Relaxed structures from a DFT study of an adlayer of NH3 on Si-terminated CoSi2(111)

They can include metastable forms and reference structures, such as a clean host or a free molecule. Learned potentials proposed many of the starting structures, and made any amorphous part.

A slab (Co36H21N7Si72), relaxed in rev-vdW-DF2 with the first 54 atoms held:
136
Lattice="11.3475 0 0 -5.6737 9.8272 0 0 0 27.5" pbc="T T F"
Si 0 2.184 6
Si 3.783 2.184 6
Si 7.565 2.184 6
Si -1.891 5.46 6
Si 1.891 5.46 6
Si 5.674 5.46 6
Si -3.782 8.735 6
Si 0 8.735 6
Si 3.783 8.735 6
Co 1.891 1.092 6.772
Co 5.674 1.092 6.772
Co 9.456 1.092 6.772
Co 0 4.368 6.772
Co 3.783 4.368 6.772
Co 7.565 4.368 6.772
Co -1.891 7.643 6.772
Co 1.891 7.643 6.772
Co 5.674 7.643 6.772
Si 0 0 7.544
Si 3.783 0 7.544
Si 7.565 0 7.544
Si -1.891 3.276 7.544
Si 1.891 3.276 7.544
Si 5.674 3.276 7.544
Si -3.783 6.552 7.544
Si 0 6.552 7.544
Si 3.783 6.552 7.544
Si 1.891 1.092 9.088
Si 5.674 1.092 9.088
Si 9.456 1.092 9.088
Si 0 4.368 9.088
Si 3.783 4.368 9.088
Si 7.565 4.368 9.088
Si -1.891 7.643 9.088
Si 1.891 7.643 9.088
Si 5.674 7.643 9.088
Co 0 0 9.861
Co 3.783 0 9.861
Co 7.565 0 9.861
Co -1.891 3.276 9.861
Co 1.891 3.276 9.861
Co 5.674 3.276 9.861
Co -3.783 6.552 9.861
Co 0 6.552 9.861
Co 3.783 6.552 9.861
Si 0 2.184 10.633
Si 3.783 2.184 10.633
Si 7.565 2.184 10.633
Si -1.891 5.46 10.633
Si 1.891 5.46 10.633
Si 5.674 5.46 10.633
Si -3.782 8.735 10.633
Si 0 8.735 10.633
Si 3.783 8.735 10.633
Si -1.865 3.257 12.191
Si 1.921 3.258 12.193
Si 5.696 3.258 12.188
Si -3.752 6.534 12.19
Si 0.035 6.529 12.187
Si 3.813 6.538 12.192
Si -5.642 9.818 12.188
Si -1.857 9.808 12.192
Si 1.921 9.809 12.193
Co 0.024 2.175 12.944
Co 3.805 2.163 12.943
Co 7.582 2.168 12.945
Co -1.863 5.443 12.93
Co 1.926 5.443 12.945
Co 5.701 5.444 12.929
Co -3.754 8.721 12.929
Co 0.032 8.71 12.946
Co 3.814 8.728 12.946
Si 1.903 1.08 13.705
Si 5.691 1.078 13.698
Si 9.478 1.084 13.698
Si 3.81 4.347 13.706
Si 0.026 4.364 13.705
Si 7.583 4.355 13.694
Si -1.869 7.629 13.695
Si 1.917 7.629 13.699
Si 5.697 7.634 13.694
Si 5.695 5.449 15.242
Si -1.874 5.452 15.244
Si -3.762 8.722 15.244
Si 0.006 2.195 15.271
Si 3.79 2.152 15.269
Si 7.567 2.176 15.272
Si 1.936 5.448 15.273
Si 0.025 8.706 15.271
Si 3.815 8.739 15.273
Co 1.876 1.075 16.006
Co 5.676 1.067 15.991
Co 9.467 1.103 15.992
Co 3.822 4.335 16.009
Co 0.026 4.391 16.006
Co 7.585 4.361 15.991
Co -1.878 7.635 15.993
Co 1.928 7.63 15.992
Co 5.692 7.63 15.99
Si -3.771 6.543 16.633
Si -1.865 3.287 16.678
Si 1.904 3.267 16.658
Si 5.702 3.269 16.704
Si 3.804 6.525 16.678
Si 0.005 6.558 16.707
Si -1.901 9.825 16.678
Si 1.903 9.819 16.677
Si 5.68 9.807 16.705
H 6.762 2.156 18.641
H 0.422 8.045 18.637
H 4.181 9.436 18.635
N 6.069 2.92 18.677
N 1.889 3.285 18.717
N 0.118 7.059 18.679
N 5.189 9.66 18.675
H 8.449 4.641 18.901
H 5.496 6.74 18.899
H -2.568 8.245 18.898
H 0.912 3.36 19.03
H 2.434 4.097 19.036
H 2.311 2.411 19.057
H -0.392 0.736 19.154
H 5.237 2.556 19.154
H 6.479 3.718 19.2
H 0.856 6.533 19.161
H -0.777 7.009 19.202
H 5.677 8.909 19.2
N 8.228 4.78 19.902
N 5.72 6.863 19.902
N -2.576 7.989 19.9
H -2.747 5.71 20.135
H 6.335 6.074 20.14
H -3.567 7.852 20.137
H 8.784 4.094 20.42
H 4.843 6.725 20.413
H -2.255 8.815 20.413

A slab (Co36H21N7Si72), relaxed in rev-vdW-DF2 with the first 54 atoms held:
136
Lattice="11.3475 0 0 -5.6737 9.8272 0 0 0 27.5" pbc="T T F"
Si 0 2.184 6
Si 3.783 2.184 6
Si 7.565 2.184 6
Si -1.891 5.46 6
Si 1.891 5.46 6
Si 5.674 5.46 6
Si -3.782 8.735 6
Si 0 8.735 6
Si 3.783 8.735 6
Co 1.891 1.092 6.772
Co 5.674 1.092 6.772
Co 9.456 1.092 6.772
Co 0 4.368 6.772
Co 3.783 4.368 6.772
Co 7.565 4.368 6.772
Co -1.891 7.643 6.772
Co 1.891 7.643 6.772
Co 5.674 7.643 6.772
Si 0 0 7.544
Si 3.783 0 7.544
Si 7.565 0 7.544
Si -1.891 3.276 7.544
Si 1.891 3.276 7.544
Si 5.674 3.276 7.544
Si -3.783 6.552 7.544
Si 0 6.552 7.544
Si 3.783 6.552 7.544
Si 1.891 1.092 9.088
Si 5.674 1.092 9.088
Si 9.456 1.092 9.088
Si 0 4.368 9.088
Si 3.783 4.368 9.088
Si 7.565 4.368 9.088
Si -1.891 7.643 9.088
Si 1.891 7.643 9.088
Si 5.674 7.643 9.088
Co 0 0 9.861
Co 3.783 0 9.861
Co 7.565 0 9.861
Co -1.891 3.276 9.861
Co 1.891 3.276 9.861
Co 5.674 3.276 9.861
Co -3.783 6.552 9.861
Co 0 6.552 9.861
Co 3.783 6.552 9.861
Si 0 2.184 10.633
Si 3.783 2.184 10.633
Si 7.565 2.184 10.633
Si -1.891 5.46 10.633
Si 1.891 5.46 10.633
Si 5.674 5.46 10.633
Si -3.782 8.735 10.633
Si 0 8.735 10.633
Si 3.783 8.735 10.633
Si -1.86 3.265 12.185
Si 1.92 3.257 12.185
Si 5.703 3.257 12.189
Si -3.751 6.536 12.194
Si 0.028 6.539 12.191
Si 3.815 6.535 12.191
Si -5.642 9.809 12.195
Si -1.865 9.805 12.192
Si 1.92 9.808 12.189
Co 0.027 2.172 12.933
Co 3.805 2.166 12.941
Co 7.597 2.169 12.927
Co 1.918 5.444 12.924
Co 5.701 5.447 12.945
Co -1.861 5.451 12.94
Co 0.025 8.718 12.949
Co 3.815 8.716 12.945
Co -3.76 8.714 12.96
Si 1.913 1.078 13.696
Si 5.695 1.082 13.694
Si 9.475 1.083 13.693
Si 0.018 4.356 13.692
Si 3.804 4.354 13.68
Si 7.59 4.354 13.689
Si -1.868 7.637 13.723
Si 1.911 7.635 13.691
Si 5.693 7.628 13.731
Si 0.018 2.174 15.249
Si 7.583 2.173 15.246
Si 1.903 5.451 15.226
Si 3.795 2.168 15.273
Si 5.693 5.445 15.267
Si -1.871 5.464 15.261
Si -3.769 8.715 15.29
Si 0.017 8.741 15.289
Si 3.803 8.721 15.268
Co 1.902 1.077 15.99
Co 5.693 1.101 15.987
Co 9.462 1.085 15.99
Co 0.016 4.36 15.985
Co 3.789 4.359 15.964
Co 7.586 4.357 15.98
Co -1.876 7.648 16.035
Co 1.907 7.634 15.979
Co 5.688 7.624 16.053
Si 9.461 3.264 16.642
Si 3.795 0.011 16.742
Si 7.574 0.004 16.701
Si 11.344 0.004 16.66
Si 1.903 3.282 16.653
Si 5.698 3.267 16.682
Si -3.764 6.532 16.71
Si 0.027 6.539 16.655
Si 3.768 6.532 16.652
H 5.585 4.947 18.582
N 3.792 0.179 18.74
N -1.692 3.472 18.665
N 5.394 3.936 18.674
N 1.843 9.536 18.686
H 4.808 8.198 18.839
H 4.522 0.874 18.93
H 4.396 3.825 18.899
H -1.629 4.483 18.855
H -1.94 7.021 18.894
H 1.1 8.842 18.851
H -0.814 3.021 18.959
H 2.892 0.538 19.129
H 0.602 0.971 19.127
H 2.743 9.149 19.081
H 7.277 0.578 19.178
H 8.865 3.07 19.185
H -1.642 9.109 19.219
H 1.443 2.362 19.267
H 5.99 3.546 19.417
N 4.31 8.297 19.741
N 1.242 1.479 19.755
H -0.608 6.739 19.815
N -1.499 7.244 19.804
H 4.071 7.343 20.029
H 4.991 8.652 20.418
H 0.767 1.682 20.637
H -2.088 6.876 20.555

A slab (Co36H21N7Si72), relaxed in rev-vdW-DF2 with the first 54 atoms held:
136
Lattice="11.3475 0 0 -5.6737 9.8272 0 0 0 27.5" pbc="T T F"
Si 0 2.184 6
Si 3.783 2.184 6
Si 7.565 2.184 6
Si -1.891 5.46 6
Si 1.891 5.46 6
Si 5.674 5.46 6
Si -3.782 8.735 6
Si 0 8.735 6
Si 3.783 8.735 6
Co 1.891 1.092 6.772
Co 5.674 1.092 6.772
Co 9.456 1.092 6.772
Co 0 4.368 6.772
Co 3.783 4.368 6.772
Co 7.565 4.368 6.772
Co -1.891 7.643 6.772
Co 1.891 7.643 6.772
Co 5.674 7.643 6.772
Si 0 0 7.544
Si 3.783 0 7.544
Si 7.565 0 7.544
Si -1.891 3.276 7.544
Si 1.891 3.276 7.544
Si 5.674 3.276 7.544
Si -3.783 6.552 7.544
Si 0 6.552 7.544
Si 3.783 6.552 7.544
Si 1.891 1.092 9.088
Si 5.674 1.092 9.088
Si 9.456 1.092 9.088
Si 0 4.368 9.088
Si 3.783 4.368 9.088
Si 7.565 4.368 9.088
Si -1.891 7.643 9.088
Si 1.891 7.643 9.088
Si 5.674 7.643 9.088
Co 0 0 9.861
Co 3.783 0 9.861
Co 7.565 0 9.861
Co -1.891 3.276 9.861
Co 1.891 3.276 9.861
Co 5.674 3.276 9.861
Co -3.783 6.552 9.861
Co 0 6.552 9.861
Co 3.783 6.552 9.861
Si 0 2.184 10.633
Si 3.783 2.184 10.633
Si 7.565 2.184 10.633
Si -1.891 5.46 10.633
Si 1.891 5.46 10.633
Si 5.674 5.46 10.633
Si -3.782 8.735 10.633
Si 0 8.735 10.633
Si 3.783 8.735 10.633
Si -1.863 3.26 12.186
Si 1.916 3.26 12.191
Si 5.697 3.26 12.189
Si -3.755 6.54 12.191
Si 0.032 6.534 12.188
Si 3.812 6.536 12.188
Si -5.648 9.809 12.195
Si -1.864 9.813 12.186
Si 1.919 9.808 12.189
Co 0.02 2.164 12.948
Co 3.799 2.172 12.945
Co 7.593 2.168 12.935
Co -1.863 5.447 12.93
Co 1.922 5.448 12.935
Co 5.7 5.446 12.944
Co -3.756 8.727 12.948
Co 0.025 8.714 12.937
Co 3.804 8.718 12.952
Si 1.913 1.08 13.72
Si 5.688 1.081 13.666
Si 9.474 1.082 13.704
Si 0.021 4.356 13.681
Si 3.808 4.361 13.709
Si 7.59 4.351 13.684
Si -1.871 7.637 13.699
Si 1.913 7.629 13.711
Si 5.692 7.631 13.691
Si -1.866 5.461 15.242
Si 1.918 5.452 15.249
Si 0.017 2.168 15.269
Si 3.785 2.181 15.273
Si 7.573 2.164 15.256
Si 5.706 5.452 15.276
Si -3.762 8.732 15.272
Si 0.018 8.716 15.262
Si 3.796 8.716 15.279
Co 5.677 1.081 15.939
Co 1.907 1.085 16.035
Co 9.459 1.08 16.005
Co 7.602 4.35 15.974
Co 0.024 4.365 15.965
Co 3.811 4.368 16.015
Co -1.881 7.64 15.998
Co 1.906 7.629 16.018
Co 5.699 7.637 15.978
Si -1.871 3.271 16.642
Si 7.556 0.003 16.685
Si 1.906 3.29 16.667
Si 5.692 3.26 16.66
Si -3.761 6.524 16.674
Si 0 6.533 16.656
Si 3.792 6.54 16.7
Si -5.67 9.825 16.678
Si -1.872 9.826 16.693
H -0.41 2.834 18.623
N -1.371 3.212 18.639
H 6.715 2.312 18.726
N 6.079 3.119 18.66
N 4.055 6.846 18.671
H 4.494 7.778 18.721
N -1.622 9.742 18.665
H -0.78 9.171 18.816
H 6.585 3.973 18.931
H 2.988 3.181 18.982
H -1.335 4.169 19.012
H 4.734 6.164 19.028
H 4.211 0.856 19.05
H 1.482 8.213 19.129
H 9.378 2.607 19.218
H 3.174 6.851 19.237
H -4.036 7.741 19.19
H -4.717 9.217 19.214
H -2.439 9.307 19.166
H 5.235 2.965 19.253
H 0.748 6.793 19.415
N -4.077 8.608 19.745
N 1.427 7.449 19.821
N 3.346 2.898 19.915
H 2.694 2.187 20.26
H 3.228 3.713 20.525
H -4.512 8.391 20.645
H 1.038 7.821 20.691
